Relaxed structures from a DFT study of an O vacancy near the interface of amorphous HfO2 on amorphous InGaZnO4

They can include metastable forms and reference structures, such as a clean host or a free molecule. Learned potentials proposed many of the starting structures, and made any amorphous part.

A reaction's end (Ga20HHf40In20O159Zn20, charge +1), relaxed in HSE06:
260
Lattice="11 0 0 0 11 0 0 0 26.3517" pbc="T T T"
O 7.954 1.579 0.097
O 6.088 8.436 0.148
In 1.732 9.373 0.251
O 5.238 0.046 0.439
O 4.323 5.771 0.437
H 7.38 2.087 0.747
Ga 0.854 4.384 0.672
O 3.445 8.326 0.655
Zn 5.088 1.964 0.943
O 10.422 5.67 0.881
In 9.797 2.117 1.079
O 0.197 8.014 1.13
O 7.758 10.063 1.432
O 7.264 5.323 1.484
Zn 6.897 7.27 1.467
In 4.891 9.558 1.812
In 1.9 1.041 1.919
O 0.739 2.833 1.947
In 9.686 9.462 1.862
O 0.736 10.314 1.893
O 1.83 5.351 2.003
O 6.601 2.403 2.115
O 3.638 2.154 2.239
Ga 9.011 5.535 2.199
In 3.617 6.636 2.187
O 8.687 7.458 2.28
Zn 7.3 0.623 2.401
Ga 0.654 6.789 2.45
O 9.291 3.729 2.674
Zn 6.218 4.179 2.704
O 5.37 7.72 2.742
O 9.243 1.012 2.841
O 3.247 10.454 2.797
Zn 3.025 3.83 2.887
O 2.001 7.838 3.092
O 4.601 4.9 3.44
O 5.867 10.805 3.496
O 10.47 5.986 3.63
Ga 1.702 9.631 3.568
Zn 4.23 0.908 3.75
In 0.156 3.916 3.804
O 10.212 9.261 3.916
Zn 8.404 2.535 4.046
O 1.232 0.588 4.125
O 7.665 5.904 4.475
In 9.078 7.559 4.53
O 2.042 4 4.562
In 10.211 0.276 4.651
In 5.784 7.068 4.679
O 3.679 6.799 4.941
O 6.85 3.17 5.028
O 7.235 8.545 5.022
Ga 6.832 10.285 4.967
O 10.209 2.688 5.192
O 8.205 0.538 5.338
O 3.759 1.697 5.424
O 2.122 9.429 5.404
In 3.656 4.806 5.571
Ga 7.267 4.749 5.863
In 2.041 0.586 6.116
Zn 5.47 2.092 6.083
Ga 3.013 7.998 6.125
O 5.651 5.553 6.289
O 5.96 0.034 6.401
O 9.889 7.472 6.469
O 10.994 10.685 6.529
O 4.734 8.431 6.765
Zn 0.371 8.739 6.812
Ga 10.629 3.036 6.966
Ga 7.747 0.925 7.152
O 0.063 4.749 7.435
O 8.323 4.853 7.379
O 1.802 7.402 7.351
Ga 4.853 10.085 7.539
O 0.999 1.9 7.594
O 3.284 4.498 7.574
Ga 9.739 6.066 7.596
O 6.486 2.212 7.725
Zn 5.57 6.919 7.72
O 3.122 10.683 7.733
O 9.205 2.133 7.78
Zn 1.733 5.597 8.101
O 8.467 10.557 8.139
In 10.406 0.355 8.463
O 7.189 7.249 8.706
In 7.799 3.441 8.939
O 0.582 9.497 8.857
O 5.747 10.38 9.087
Zn 2.027 2.239 9.163
Ga 4.196 4.515 9.268
O 4.514 6.408 9.261
O 10.235 6.648 9.334
In 7.557 9.153 9.305
Ga 2.353 9.969 9.286
Zn 5.503 1.374 9.47
O 3.931 2.665 9.545
O 6.104 4.454 10.008
O 3.632 8.881 10.004
O 2.387 5.391 10.105
Ga 10.886 8.297 10.091
O 2.14 0.452 10.287
O 7.182 1.939 10.299
O 10.096 0.895 10.413
Ga 3.156 7.12 10.549
O 9.017 3.946 10.599
In 6.318 6.569 10.559
O 9.27 8.991 10.627
Ga 9.611 5.673 10.789
O 1.353 2.741 10.942
O 1.391 7.894 11.077
O 6.474 8.746 11.108
Ga 4.914 9.829 11.101
O 5.028 0.659 11.313
In 8.335 0.665 11.388
Zn 0.647 0.609 11.576
In 3.376 1.834 11.573
Ga 1.695 4.395 11.627
O 8.162 6.41 11.623
Zn 6.756 3.335 11.709
O 10.992 5.2 11.902
O 4.537 6.719 11.872
O 3.485 3.91 12.131
In 9.855 3.241 12.473
In 8.58 8.437 12.562
O 0.29 9.957 12.587
O 4.225 9.406 12.778
O 7.933 2.171 12.904
Ga 4.447 5.212 12.89
Ga 1.049 8.331 12.961
O 8.114 10.507 13.038
O 10.773 1.574 13.204
O 6.169 4.519 13.152
O 2.639 1.021 13.326
O 10.388 7.481 13.341
O 2.006 6.709 13.452
Zn 5.52 8.253 13.48
O 1.177 3.922 13.585
Zn 7.745 5.79 13.696
O 7.22 7.628 13.838
O 9.392 4.612 13.987
Zn 10.263 10.732 13.964
Hf 0.229 5.731 14.116
Zn 3.276 10.325 14.142
Hf 1.431 2.13 14.461
Hf 7.438 0.995 14.648
O 4.248 5.522 14.712
O 1.844 8.865 14.746
O 5.669 2.281 15.091
Hf 2.985 7.147 15.262
O 4.711 8.215 15.316
Hf 5.666 4.257 15.404
O 8.975 10.919 15.421
O 0.665 0.331 15.536
O 8.454 2.384 15.733
O 7.342 5.213 15.655
O 6.092 10.859 15.724
O 2.883 2.63 15.838
O 1.645 5.673 15.826
O 0.12 2.812 15.938
O 10.203 6.044 15.893
O 3.362 10.738 16.055
Hf 9.178 4.307 16.183
Hf 4.521 1.28 16.52
Hf 10.018 1.191 16.598
Hf 1.316 9.744 16.7
Hf 5.82 9.07 16.76
O 7.518 8.133 16.928
O 2.4 7.872 17.133
O 10.801 8.296 17.139
O 5.389 4.322 17.343
Hf 0.589 6.435 17.426
Hf 1.754 3.378 17.456
O 10.872 4.371 17.635
O 5.09 7.44 17.911
O 10.438 10.634 17.865
O 5.832 1.497 18.044
O 8.304 4.678 17.95
Hf 9.038 8.814 18.136
O 3.459 2.309 18.249
Hf 6.728 6.14 18.168
O 9.336 2.041 18.317
O 2.239 10.28 18.347
O 2.091 5.172 18.541
O 5.093 9.952 18.518
O 1.026 1.994 18.631
O 7.956 10.457 18.62
Hf 3.543 8.528 19.001
Hf 5.195 3.244 19.145
O 8.102 7.239 19.188
Hf 9.812 3.862 19.294
O 10.587 6.145 19.314
Hf 2.541 0.876 19.648
Hf 9.612 0.495 19.658
O 5.819 5.322 19.706
O 1.667 7.798 19.679
Hf 6.285 0.281 19.755
O 9.968 8.892 20.005
O 6.83 2.555 20.148
O 4.534 1.315 20.362
Hf 1.375 5.788 20.356
O 8.619 4.866 20.523
O 0.451 0.208 20.62
O 2.97 9.955 20.606
O 0.422 4.053 20.709
O 4.252 7.63 20.655
O 9.625 2.295 20.792
O 4.125 3.867 20.776
Hf 9.257 6.801 20.881
O 8.08 0.226 20.977
Hf 0.811 9.146 21.003
O 2.239 2.006 21.358
O 5.969 9.947 21.432
Hf 4.666 5.742 21.58
Hf 7.564 3.588 21.693
O 0.174 7.078 21.737
Hf 0.354 2.26 21.848
O 7.882 7.881 21.882
O 2.545 5.958 21.97
Hf 4.182 9.248 22.23
Hf 4.069 2.37 22.291
O 6.51 5.228 22.271
Hf 7.869 9.823 22.43
O 2.069 8.74 22.595
O 9.99 9.6 22.625
O 4.052 0.254 22.822
O 6.131 2.469 22.794
O 8.959 5.697 22.826
O 5.085 7.398 23.073
O 4.145 4.308 23.22
O 8.662 2.96 23.325
Hf 1.558 7.003 23.415
O 0.526 0.869 23.464
O 0.374 3.432 23.495
Hf 7.21 6.743 23.538
O 8.46 0.15 24.148
O 7.165 8.795 24.133
O 3.131 2.09 24.218
Hf 9.703 4.527 24.267
Hf 10.366 10.451 24.4
Hf 7.17 2.12 24.487
O 3.99 9.305 24.485
O 6.109 0.389 24.585
O 0.128 6.072 24.568
O 2.974 6.404 24.68
Hf 4.095 0.28 24.834
O 5.892 5.874 24.927
O 0.626 8.7 24.907
Hf 1.159 2.124 24.97
Hf 4.032 4.428 25.187
O 8.523 6.46 25.219
Hf 4.587 7.463 25.311
O 5.433 2.951 25.635
Hf 10.192 7.333 25.832
Hf 7.227 10.051 25.764
O 10.614 3.411 25.915
Zn 7.312 4.695 25.91
O 9.282 9.252 25.882
O 10.822 0.833 25.98
O 2.225 3.748 25.959
O 2.407 0.413 26.149
